Relaxed point defects in ScGaTe3 (R3m)

Each is one defect in a periodic cell, named by the atoms that it adds and removes. Nearby atoms may have rearranged, and its site needn't be the most stable one. Unless it was free, the lattice is the bulk crystal's, which may come from another functional.

Sc in place of one Te atom (Ga10Sc11Te29, charge +3), relaxed in r2SCAN+rVV10:
50
Lattice="10.4095 -3.606 0 -4.1638 2.404 -10.3377 0 14.4239 0" pbc="T T T"
Te -4.104 2.381 -10.322
Te -2.066 5.752 -9.63
Sc 0.465 4.678 -8.98
Sc 5.815 1.12 -8.907
Sc 4.18 4.846 -8.902
Sc 2.258 8.461 -8.857
Sc -2.053 15.428 -8.887
Sc 2.047 1.103 -8.801
Sc 6.306 8.377 -8.789
Sc 0.091 11.977 -8.768
Sc 4.211 11.973 -8.78
Sc -2.027 8.57 -8.739
Te 2.164 3.524 -7.068
Te 4.233 7.159 -7.085
Te 2.151 10.762 -7.055
Te 6.325 10.786 -7.077
Te -0.003 14.409 -7.057
Te 4.144 -0.091 -7.011
Te 6.111 3.646 -6.996
Te 0.223 7.246 -7.01
Te -2.015 10.821 -7.013
Sc -2.041 5.712 -6.648
Ga 8.251 -0.313 -5.223
Ga 1.969 3.622 -4.478
Ga 4.091 7.265 -4.497
Ga 6.186 10.811 -4.496
Ga 2.038 10.867 -4.48
Ga -0.047 14.437 -4.467
Ga 4.119 0.009 -4.42
Ga 6.072 3.732 -4.371
Ga 0.046 7.338 -4.39
Ga 8.276 7.28 -4.441
Te 8.265 2.353 -3.66
Te 6.285 -1.173 -3.474
Te -0.181 2.465 -3.457
Te 4.037 2.435 -3.261
Te 2.048 6.017 -3.273
Te 6.169 6.122 -3.27
Te -0.054 9.707 -3.253
Te 4.1 9.65 -3.312
Te 8.266 9.667 -3.279
Te 2.019 13.256 -3.28
Te 6.38 3.684 -0.199
Te 8.199 0.039 -0.143
Te 0.069 7.134 -0.055
Te 8.439 7.205 -0.064
Te 2.147 10.695 -0.056
Te 4.156 -0.08 -0.037
Te 4.208 7.138 0.001
Te 6.282 10.753 -0.029

Sc in place of one Te atom (Ga10Sc11Te29, charge +5), loosely relaxed in r2SCAN+rVV10:
50
Lattice="10.4095 -3.606 0 -4.1638 2.404 -10.3377 0 14.4239 0" pbc="T T T"
Te 4.359 2.319 -10.332
Te 2.263 13.135 -10.304
Sc 6.313 8.318 -8.857
Sc 0.123 4.781 -8.837
Sc 2.146 8.295 -8.821
Sc -1.988 8.359 -8.803
Sc -0.003 11.814 -8.806
Sc 2.203 1.232 -8.689
Sc 4.238 4.896 -8.731
Sc -1.66 15.374 -8.717
Sc 6.454 1.438 -8.494
Sc 4.071 11.725 -8.495
Te -1.949 3.445 -7.225
Te 6.445 10.765 -7.212
Te 4.341 -0.073 -7.096
Te 0.077 7.135 -7.083
Te 4.259 7.217 -7.053
Te -2.034 10.763 -7.06
Te 0.275 14.199 -7.09
Te 2.173 3.601 -7.043
Te 6.322 3.725 -6.955
Te 2.031 10.625 -6.993
Ga 8.308 0.097 -4.667
Ga 6.155 10.805 -4.654
Ga 3.943 0.16 -4.549
Ga 2.167 3.753 -4.474
Ga 8.281 7.068 -4.486
Ga -0.022 7.245 -4.51
Ga 4.12 7.233 -4.473
Ga -0.004 14.416 -4.546
Ga 6.21 3.663 -4.366
Ga 2.016 10.817 -4.409
Te 6.173 -1.137 -3.579
Te -0.059 2.415 -3.46
Te 8.287 9.679 -3.421
Te 8.311 2.397 -3.34
Te 2.028 6.08 -3.25
Te 4.154 9.67 -3.327
Te 2.027 13.251 -3.286
Te 4.105 2.445 -3.234
Te 6.182 6.068 -3.217
Te -0.053 9.622 -3.242
Sc 8.027 -2.233 -1.656
Te 6.36 3.514 -0.08
Te 4.23 7.109 -0.069
Te 2.181 10.756 -0.072
Te 4.298 -0.094 -0.04
Te 2.098 3.491 -0.018
Te 0.054 7.122 -0.037
Te 8.402 7.25 -0.013

Sc in place of one Te atom (Ga10Sc11Te29, charge -1), relaxed in r2SCAN+rVV10:
50
Lattice="10.4095 -3.606 0 -4.1638 2.404 -10.3377 0 14.4239 0" pbc="T T T"
Sc 4.18 4.832 -8.887
Sc -2.077 8.377 -8.882
Sc 2.109 8.413 -8.884
Sc -0.006 11.99 -8.878
Sc -0.019 4.755 -8.806
Sc 6.268 8.472 -8.793
Sc 6.326 1.053 -8.715
Sc 4.332 12.023 -8.721
Sc -2.098 15.587 -8.727
Sc 2.242 1.101 -8.616
Te 2.132 3.596 -7.151
Te 6.253 3.573 -7.173
Te 0.041 7.189 -7.176
Te 4.188 7.182 -7.159
Te -2.04 10.776 -7.167
Te 2.123 10.813 -7.182
Te 0.048 14.363 -7.129
Te -2.035 3.558 -6.968
Te 4.277 -0.057 -6.89
Te 6.298 10.809 -6.935
Ga 2.03 3.622 -4.56
Ga 6.162 3.671 -4.575
Ga -0.113 7.267 -4.602
Ga 4.063 7.28 -4.582
Ga 8.278 7.294 -4.591
Ga 2.035 10.894 -4.59
Ga -0.016 14.434 -4.528
Ga 7.839 -0.208 -4.236
Ga 6.2 11.358 -4.214
Ga 4.6 -0.168 -4.03
Te -0.023 2.417 -3.45
Te 1.97 6.056 -3.451
Te 4.062 9.652 -3.457
Te 8.245 2.498 -3.45
Te 4.101 2.555 -3.369
Te 6.172 6.107 -3.446
Te -0.06 9.671 -3.45
Te 8.293 9.654 -3.434
Te 2.019 13.237 -3.407
Sc 6.284 -1.225 -1.927
Te 4.288 -0.111 -0.099
Te 8.332 -0.102 -0.126
Te 6.214 3.567 -0.063
Te 0.002 7.239 -0.07
Te 4.165 7.194 -0.108
Te 6.327 10.853 -0.13
Te 2.06 3.521 -0.033
Te 8.361 7.263 -0.041
Te 2.091 10.833 -0.039
Te 0.075 14.384 -0.045

Sc in place of one Te atom (Ga10Sc11Te29, charge -3), relaxed in r2SCAN+rVV10:
50
Lattice="10.4095 -3.606 0 -4.1638 2.404 -10.3377 0 14.4239 0" pbc="T T T"
Sc 0.172 4.695 -8.869
Sc 6.375 8.335 -8.858
Sc 2.213 8.389 -8.874
Sc 6.4 1.095 -8.801
Sc 4.195 4.754 -8.756
Sc -1.968 8.346 -8.841
Sc 0.098 11.913 -8.754
Sc 4.255 11.913 -8.823
Sc 2.195 1.111 -8.733
Sc -1.788 15.434 -8.714
Te -1.931 3.492 -7.162
Te 6.363 3.51 -7.156
Te 0.148 7.114 -7.164
Te 6.379 10.754 -7.173
Te 4.345 -0.108 -7.139
Te 2.207 3.506 -7.106
Te 4.291 7.158 -7.13
Te -1.991 10.717 -7.1
Te 2.228 10.712 -7.147
Te 0.236 14.248 -7.002
Ga 8.341 -0.006 -4.56
Ga 6.148 3.544 -4.571
Ga 0.034 7.343 -4.584
Ga 6.257 10.841 -4.566
Ga 3.56 -0.253 -4.464
Ga 4.159 7.324 -4.55
Ga 2.132 11.475 -4.475
Ga 8.3 7.196 -4.448
Ga 1.98 3.758 -4.349
Ga 0.886 13.913 -4.174
Te 8.429 9.717 -3.648
Te -0.15 2.173 -3.537
Te 8.345 2.445 -3.502
Te 0.045 9.688 -3.466
Te 4.159 9.715 -3.472
Te 6.267 -1.182 -3.429
Te 4.169 2.352 -3.429
Te 6.169 5.955 -3.435
Te 2.094 6.366 -3.267
Sc 8.394 -2.438 -1.508
Te 4.285 -0.147 -0.067
Te 8.453 -0.045 -0.072
Te 2.198 3.511 -0.067
Te 6.377 3.536 -0.085
Te 4.257 7.149 -0.066
Te 8.465 7.137 -0.117
Te 2.221 10.738 -0.065
Te 6.321 10.703 -0.129
Te 0.155 14.311 -0.142
Te 0.059 7.106 -0.033

Sc in place of one Te atom (Ga10Sc11Te29, charge +2, atomic moments summing to 0.7 μB), relaxed in r2SCAN+rVV10:
50
Lattice="10.4095 -3.606 0 -4.1638 2.404 -10.3377 0 14.4239 0" pbc="T T T"
Te -4.095 2.401 -10.293
Te 0.05 9.555 -10.332
Te -2.092 5.821 -9.819
Sc 5.856 1.182 -8.906
Sc 0.363 4.738 -8.917
Sc 4.192 4.83 -8.862
Sc 2.259 8.443 -8.856
Sc 2.057 1.133 -8.784
Sc 6.306 8.383 -8.776
Sc 0.09 11.981 -8.761
Sc 4.218 11.994 -8.768
Sc -2.039 15.467 -8.847
Sc -2.032 8.547 -8.747
Te 2.158 3.543 -7.06
Te 4.248 7.156 -7.067
Te 2.163 10.776 -7.051
Te 6.324 10.798 -7.059
Te 4.172 -0.062 -7.008
Te 6.184 3.6 -7.017
Te 0.222 7.313 -7.033
Te -2.018 10.821 -7.011
Te 0.013 14.408 -7.036
Sc -1.934 5.555 -6.795
Ga 8.223 -0.425 -5.283
Ga 1.962 3.606 -4.478
Ga 4.082 7.254 -4.484
Ga 6.171 10.81 -4.48
Ga 2.025 10.859 -4.476
Ga 4.119 0.022 -4.416
Ga 6.088 3.708 -4.401
Ga 0.008 7.321 -4.427
Ga 8.259 7.275 -4.438
Ga -0.044 14.438 -4.447
Te 8.263 2.295 -3.742
Te 6.266 -1.185 -3.45
Te -0.194 2.457 -3.446
Te 2.022 6.017 -3.287
Te 6.161 6.103 -3.264
Te 4.087 9.643 -3.299
Te -0.07 9.69 -3.259
Te 8.259 9.663 -3.271
Te 2.023 13.249 -3.272
Te 4.038 2.444 -3.249
Te 6.389 3.665 -0.152
Te 8.191 0.047 -0.138
Te 4.156 -0.065 0
Te 0.061 7.161 -0.039
Te 8.446 7.222 -0.047
Te 2.146 10.729 -0.027
Te 6.286 10.768 -0.009

Sc in place of one Te atom (Ga10Sc11Te29, charge +4, atomic moments summing to 0.6 μB), relaxed in r2SCAN+rVV10:
50
Lattice="10.4095 -3.606 0 -4.1638 2.404 -10.3377 0 14.4239 0" pbc="T T T"
Te 4.376 2.37 -10.324
Te 2.238 13.103 -10.272
Sc 0.142 4.753 -8.849
Sc 2.145 8.293 -8.821
Sc 6.321 8.318 -8.848
Sc -1.99 8.366 -8.796
Sc -0.013 11.821 -8.798
Sc 2.218 1.23 -8.732
Sc 4.215 4.879 -8.721
Sc -1.659 15.382 -8.705
Sc 6.447 1.449 -8.509
Sc 4.061 11.728 -8.491
Te -1.951 3.459 -7.235
Te 6.44 10.767 -7.209
Te 4.338 -0.069 -7.115
Te 0.078 7.117 -7.094
Te 4.258 7.214 -7.056
Te -2.035 10.759 -7.055
Te 0.278 14.209 -7.091
Te 2.177 3.563 -7.046
Te 6.32 3.724 -6.955
Te 2.026 10.62 -6.989
Ga 8.331 0.094 -4.666
Ga 3.952 0.165 -4.564
Ga 6.173 10.815 -4.646
Ga 8.278 7.12 -4.463
Ga 4.136 7.225 -4.479
Ga 0.002 7.259 -4.525
Ga 0.001 14.398 -4.548
Ga 6.209 3.647 -4.368
Ga 2.079 3.746 -4.442
Ga 2.035 10.797 -4.403
Te 6.177 -1.12 -3.615
Te -0.117 2.349 -3.411
Te 8.335 2.414 -3.359
Te 8.296 9.71 -3.405
Te 4.103 2.438 -3.252
Te 2.046 6.127 -3.252
Te -0.048 9.621 -3.25
Te 4.174 9.653 -3.336
Te 2.046 13.236 -3.31
Te 6.186 6.048 -3.228
Sc 7.969 -2.189 -1.63
Te 4.291 -0.111 -0.061
Te 6.366 3.523 -0.086
Te 4.229 7.107 -0.058
Te 2.179 10.762 -0.065
Te 2.115 3.495 -0.015
Te 0.053 7.122 -0.02
Te 8.408 7.241 -0.004

Sc in place of one Te atom (Ga10Sc11Te29, charge -2, atomic moments summing to 0.6 μB), relaxed in r2SCAN+rVV10:
50
Lattice="10.4095 -3.606 0 -4.1638 2.404 -10.3377 0 14.4239 0" pbc="T T T"
Sc 4.17 4.81 -8.881
Sc -2.077 8.373 -8.879
Sc 2.114 8.409 -8.883
Sc 0.011 12.015 -8.871
Sc -0.019 4.733 -8.8
Sc 6.273 8.485 -8.784
Sc 2.235 1.097 -8.703
Sc 6.298 1.054 -8.715
Sc 4.319 12.051 -8.719
Sc -2.094 15.593 -8.724
Te 2.133 3.573 -7.153
Te 6.255 3.572 -7.165
Te 0.047 7.184 -7.176
Te 4.194 7.177 -7.163
Te -2.033 10.771 -7.167
Te 2.124 10.81 -7.179
Te 0.057 14.376 -7.128
Te -2.04 3.561 -6.969
Te 4.262 -0.051 -6.901
Te 6.292 10.815 -6.938
Ga 2.031 3.61 -4.572
Ga 6.155 3.664 -4.565
Ga -0.111 7.27 -4.603
Ga 4.052 7.288 -4.585
Ga 8.28 7.296 -4.593
Ga 2.041 10.909 -4.586
Ga -0.025 14.431 -4.529
Ga 7.821 -0.217 -4.226
Ga 6.204 11.386 -4.204
Ga 4.635 -0.184 -4.042
Te 1.969 6.05 -3.452
Te 6.17 6.108 -3.453
Te -0.051 9.674 -3.453
Te 4.066 9.66 -3.457
Te -0.015 2.415 -3.445
Te 4.095 2.546 -3.364
Te 8.25 2.504 -3.45
Te 8.286 9.643 -3.425
Te 2.028 13.253 -3.412
Sc 6.287 -1.233 -1.89
Te 6.322 10.817 -0.151
Te 4.254 -0.093 -0.102
Te 8.356 -0.081 -0.147
Te 6.218 3.564 -0.059
Te 0.004 7.243 -0.053
Te 4.168 7.195 -0.094
Te 2.063 3.514 -0.021
Te 8.365 7.257 -0.029
Te 2.094 10.834 -0.036
Te 0.069 14.383 -0.046

Ga in place of one Te atom (Ga11Sc10Te29, charge +1), relaxed in r2SCAN+rVV10:
50
Lattice="10.4095 -3.606 0 -4.1638 2.404 -10.3377 0 14.4239 0" pbc="T T T"
Te -4.126 9.586 -10.321
Te 0.048 9.581 -10.333
Te 4.193 9.561 -10.334
Te 2.123 13.198 -10.319
Sc 6.215 1.182 -9.026
Sc -2.048 15.533 -8.997
Sc 0.128 4.799 -8.869
Sc 2.159 1.153 -8.759
Sc -2.018 8.376 -8.785
Sc 2.125 8.38 -8.755
Sc 6.303 8.397 -8.787
Sc 0.06 11.989 -8.767
Sc 4.207 11.964 -8.809
Sc 4.242 4.769 -8.747
Te 6.359 3.427 -7.088
Te 2.093 3.556 -7.056
Te 0.024 7.094 -7.056
Te 4.255 7.182 -7.058
Te -2.027 10.792 -7.071
Te 2.142 10.789 -7.053
Te 0.009 14.491 -7.084
Te 4.445 -0.067 -7.026
Ga -2.736 3.175 -7.018
Te 6.391 10.967 -7.033
Ga 8.098 0.011 -4.6
Ga 1.966 3.649 -4.475
Ga 6.174 3.629 -4.506
Ga -0.109 7.233 -4.477
Ga 4.076 7.249 -4.49
Ga 8.24 7.268 -4.506
Ga 1.994 10.863 -4.485
Ga -0.104 14.516 -4.496
Ga 4.133 0.032 -4.419
Ga 6.17 10.917 -4.425
Te 1.978 13.292 -3.354
Te 8.223 2.428 -3.31
Te -0.148 2.488 -3.342
Te 4.069 2.471 -3.313
Te 6.161 6.047 -3.337
Te 1.992 6.063 -3.306
Te -0.098 9.662 -3.329
Te 4.08 9.657 -3.334
Te 8.245 9.665 -3.316
Te 6.097 -1.192 -3.129
Te 8.301 0.008 -0.071
Te 2.129 10.717 -0.075
Te -0.023 14.342 -0.127
Te 4.236 -0.027 -0.003
Te 2.154 3.551 -0.024
Te 6.322 3.573 -0.022

Ga in place of one Te atom (Ga11Sc10Te29, charge +3), relaxed in r2SCAN+rVV10:
50
Lattice="10.4095 -3.606 0 -4.1638 2.404 -10.3377 0 14.4239 0" pbc="T T T"
Sc 2.128 8.313 -8.856
Sc 2.126 1.234 -8.796
Sc 0.048 4.775 -8.843
Sc 4.21 4.839 -8.796
Sc -2.018 8.385 -8.833
Sc 6.302 8.373 -8.836
Sc 0.012 11.88 -8.816
Sc -1.78 15.43 -8.657
Sc 6.341 1.443 -8.587
Sc 4.003 11.813 -8.549
Te -2.049 3.512 -7.18
Te 4.242 -0.018 -7.14
Te 2.126 3.599 -7.103
Te 0.05 7.155 -7.121
Te 4.235 7.194 -7.102
Te -2.044 10.787 -7.078
Te 6.338 10.812 -7.142
Te 0.199 14.264 -7.068
Te 6.302 3.718 -7.004
Te 2.02 10.64 -7.007
Ga 8.258 0.043 -4.593
Ga 4.133 0.054 -4.538
Ga 2.081 3.681 -4.53
Ga 4.133 7.241 -4.522
Ga 8.304 7.221 -4.495
Ga -0.022 7.251 -4.547
Ga 6.198 10.899 -4.55
Ga -0.004 14.449 -4.507
Ga 6.216 3.662 -4.417
Ga 2.034 10.836 -4.422
Te 6.194 -1.132 -3.374
Te -0.048 2.446 -3.427
Te 8.314 2.419 -3.366
Te 4.154 9.66 -3.351
Te 8.302 9.703 -3.361
Te 4.107 2.439 -3.336
Te 2.041 6.063 -3.337
Te 6.207 6.081 -3.293
Te -0.054 9.633 -3.294
Te 2.067 13.264 -3.33
Ga 9.119 -2.927 -0.414
Te 8.41 -0.109 -0.078
Te 6.302 3.52 -0.092
Te 4.205 7.145 -0.075
Te 4.149 -0.067 -0.048
Te 2.053 3.522 -0.039
Te 0.033 7.173 -0.043
Te 8.39 7.274 -0.019
Te 2.151 10.814 -0.048
Te 6.353 10.795 -0.028

Ga in place of one Te atom (Ga11Sc10Te29, charge -1), relaxed in r2SCAN+rVV10:
50
Lattice="10.4095 -3.606 0 -4.1638 2.404 -10.3377 0 14.4239 0" pbc="T T T"
Te -2.067 5.955 -10.33
Te -4.126 16.795 -10.329
Sc 2.161 1.137 -8.759
Sc 0.041 4.728 -8.814
Sc 4.213 4.756 -8.812
Sc -2.034 8.369 -8.798
Sc 2.131 8.381 -8.805
Sc 6.301 8.385 -8.815
Sc 0.054 11.994 -8.796
Sc 4.227 12.004 -8.755
Sc -2.031 15.611 -8.765
Sc 6.273 1.141 -8.75
Te 2.148 3.56 -7.076
Te 6.298 3.57 -7.069
Te 0.066 7.16 -7.096
Te 4.222 7.161 -7.096
Te 6.302 10.72 -7.069
Te -2.022 10.769 -7.086
Te 2.136 10.78 -7.07
Te 0.05 14.383 -7.054
Te 4.229 -0.046 -6.957
Te -1.994 3.608 -7.042
Ga 1.997 3.685 -4.514
Ga 6.164 3.67 -4.497
Ga -0.087 7.31 -4.535
Ga 4.068 7.277 -4.531
Ga 8.25 7.289 -4.521
Ga 2.014 10.915 -4.501
Ga 6.147 10.93 -4.452
Ga -0.122 14.488 -4.485
Ga 8.205 0.055 -4.409
Ga 4.105 0.081 -4.257
Ga 6.147 -1.13 -3.901
Te 1.978 6.095 -3.351
Te -0.054 2.478 -3.324
Te 8.273 2.53 -3.327
Te 4.054 2.577 -3.271
Te 6.158 6.099 -3.344
Te -0.079 9.702 -3.343
Te 4.052 9.652 -3.34
Te 8.215 9.66 -3.323
Te 1.919 13.295 -3.288
Te 4.236 -0.079 -0.031
Te 8.351 -0.062 -0.031
Te 6.285 3.57 -0.018
Te 0.04 7.161 -0.022
Te 4.192 7.18 -0.018
Te 8.361 7.192 -0.01
Te 2.129 10.796 -0.011
Te 6.294 10.788 -0.02

Ga in place of one Te atom (Ga11Sc10Te29, charge -3), loosely relaxed in r2SCAN+rVV10:
50
Lattice="10.4095 -3.606 0 -4.1638 2.404 -10.3377 0 14.4239 0" pbc="T T T"
Sc 2.121 8.388 -8.851
Sc 6.316 1.041 -8.77
Sc -0.017 4.749 -8.792
Sc 4.195 4.778 -8.834
Sc -2.071 8.376 -8.843
Sc 6.287 8.471 -8.813
Sc 0.034 12.005 -8.835
Sc 4.299 12.029 -8.784
Sc -2.102 15.576 -8.779
Sc 2.201 1.109 -8.695
Te -2.011 3.503 -7.056
Te 6.282 3.54 -7.131
Te 2.128 3.583 -7.106
Te 0.041 7.187 -7.131
Te 4.214 7.177 -7.134
Te -2.042 10.785 -7.129
Te 2.138 10.79 -7.149
Te 0.046 14.368 -7.096
Te 4.242 -0.055 -7.015
Te 6.298 10.789 -7.04
Ga -0.161 7.27 -4.553
Ga 4.05 7.331 -4.558
Ga 8.247 7.367 -4.553
Ga 2.03 10.909 -4.556
Ga 2.003 3.612 -4.518
Ga 6.156 3.667 -4.536
Ga -0.022 14.449 -4.488
Ga 7.626 -0.298 -4.354
Ga 6.166 11.567 -4.336
Ga 4.748 -0.217 -4.24
Te -0.096 2.451 -3.451
Te 8.216 2.443 -3.446
Te 4.094 2.538 -3.367
Te 1.957 6.083 -3.436
Te 6.155 6.121 -3.435
Te -0.09 9.698 -3.436
Te 4.08 9.7 -3.445
Te 8.221 9.738 -3.435
Te 2.066 13.269 -3.432
Ga 6.212 -1.083 -2.106
Te 4.175 7.181 -0.056
Te 8.343 7.211 -0.054
Te 2.122 10.786 -0.06
Te 6.301 10.796 -0.059
Te 0.06 14.366 -0.11
Te 4.235 -0.089 -0.008
Te 8.374 -0.064 -0.031
Te 2.079 3.557 -0.032
Te 6.242 3.551 -0.03
Te 0.007 7.215 -0.041

Ga in place of one Te atom (Ga11Sc10Te29, charge +2, atomic moments summing to 0.5 μB), relaxed in r2SCAN+rVV10:
50
Lattice="10.4095 -3.606 0 -4.1638 2.404 -10.3377 0 14.4239 0" pbc="T T T"
Sc 2.15 8.336 -8.857
Sc 2.155 1.197 -8.785
Sc 0.055 4.766 -8.833
Sc 4.227 4.81 -8.804
Sc -2.023 8.36 -8.842
Sc 6.314 8.37 -8.839
Sc 0.047 11.893 -8.816
Sc 6.293 1.317 -8.625
Sc 4.098 11.905 -8.605
Sc -1.776 15.434 -8.636
Te -2.032 3.504 -7.156
Te 4.234 -0.033 -7.075
Te 2.146 3.591 -7.111
Te 0.067 7.158 -7.128
Te 4.245 7.182 -7.114
Te -2.029 10.764 -7.114
Te 6.357 10.797 -7.135
Te 6.305 3.641 -7.035
Te 2.09 10.691 -7.04
Te 0.202 14.264 -7.041
Ga 8.238 0.038 -4.568
Ga -0.039 7.255 -4.553
Ga 4.076 0.074 -4.491
Ga 2.057 3.674 -4.539
Ga 4.127 7.252 -4.534
Ga 8.297 7.258 -4.534
Ga 2.019 10.859 -4.454
Ga 6.195 10.907 -4.545
Ga -0.038 14.47 -4.464
Ga 6.185 3.678 -4.444
Te 6.172 -1.129 -3.351
Te 8.286 2.437 -3.379
Te -0.057 2.487 -3.387
Te 2.031 6.072 -3.356
Te 4.132 9.671 -3.366
Te 4.088 2.478 -3.306
Te 6.201 6.097 -3.313
Te -0.069 9.642 -3.326
Te 8.266 9.679 -3.346
Te 2.021 13.255 -3.277
Ga 9.154 -2.931 -0.435
Te 8.398 -0.112 -0.086
Te 6.307 3.525 -0.076
Te 4.209 7.145 -0.068
Te 4.166 -0.077 -0.028
Te 2.052 3.495 -0.023
Te 0.04 7.168 -0.048
Te 8.41 7.275 -0.018
Te 2.161 10.817 -0.034
Te 6.361 10.796 -0.045

Ga in place of one Sc atom (Ga11Sc9Te30, charge -1, atomic moments summing to 0.6 μB), loosely relaxed in r2SCAN+rVV10:
50
Lattice="10.4095 -3.606 0 -4.1638 2.404 -10.3377 0 14.4239 0" pbc="T T T"
Te -4.125 9.572 -10.332
Ga 2.138 1.155 -9.196
Sc 6.318 1.135 -8.77
Sc 0.063 4.774 -8.785
Sc 4.197 4.787 -8.77
Sc -2.033 8.369 -8.774
Sc 2.131 8.375 -8.795
Sc 6.294 8.37 -8.776
Sc 0.021 11.965 -8.77
Sc 4.25 11.974 -8.76
Sc -2.036 15.556 -8.769
Te 2.146 3.455 -7.161
Te 0.138 14.399 -7.15
Te 4.158 -0.008 -7.146
Te -2.008 3.553 -7.064
Te 6.3 3.561 -7.066
Te 0.065 7.164 -7.061
Te 4.216 7.177 -7.052
Te -2.032 10.762 -7.053
Te 2.139 10.761 -7.078
Te 6.308 10.765 -7.037
Ga 4.119 0.058 -4.594
Ga 2.01 3.705 -4.62
Ga -0.092 14.473 -4.608
Ga 8.272 0.063 -4.492
Ga 6.172 3.668 -4.506
Ga -0.065 7.292 -4.495
Ga 4.078 7.29 -4.482
Ga 8.246 7.293 -4.481
Ga 2.004 10.902 -4.516
Ga 6.175 10.897 -4.463
Te -0.041 2.458 -3.373
Te 4.068 2.472 -3.378
Te 2.01 13.32 -3.371
Te 6.171 -1.11 -3.294
Te 8.258 2.487 -3.315
Te 1.997 6.079 -3.309
Te 6.16 6.077 -3.308
Te -0.077 9.698 -3.31
Te 4.07 9.702 -3.295
Te 8.263 9.702 -3.292
Te 4.165 -0.033 -0.032
Te 8.412 -0.014 -0.023
Te 2.121 3.567 -0.001
Te 6.282 3.573 -0.021
Te 4.197 7.165 -0.01
Te 8.37 7.165 0
Te 6.29 10.721 -0.012
Te 2.103 10.764 -0.008
Te 0.055 14.37 -0.008
